Relaxed crystal structures

BaLu2O4 (P21/m), relaxed in r2SCAN:
{"group": "P2_1/m", "cell": {"a": 5.766, "b": 6.632, "c": 6.604, "beta": 106.65}, "sites": [["Ba", "2e", 0.7019, 0.25, 0.4875], ["Lu", "2a", 0, 0, 0], ["Lu", "2e", 0.4825, 0.25, 0.9627], ["O", "2e", 0.8688, 0.25, 0.163], ["O", "2e", 0.0929, 0.25, 0.8141], ["O", "4f", 0.3961, 0.0061, 0.189]]}

BaLu2O4 (P2/c), relaxed in r2SCAN:
{"group": "P2/c", "cell": {"a": 6.567, "b": 6.661, "c": 5.785, "beta": 105.42}, "sites": [["Ba", "2f", 0.5, 0.3059, 0.25], ["Lu", "2e", 0, 0.119, 0.25], ["Lu", "2e", 0, 0.6251, 0.25], ["O", "4g", 0.174, 0.1278, 0.9737], ["O", "4g", 0.1879, 0.6179, 0.9678]]}
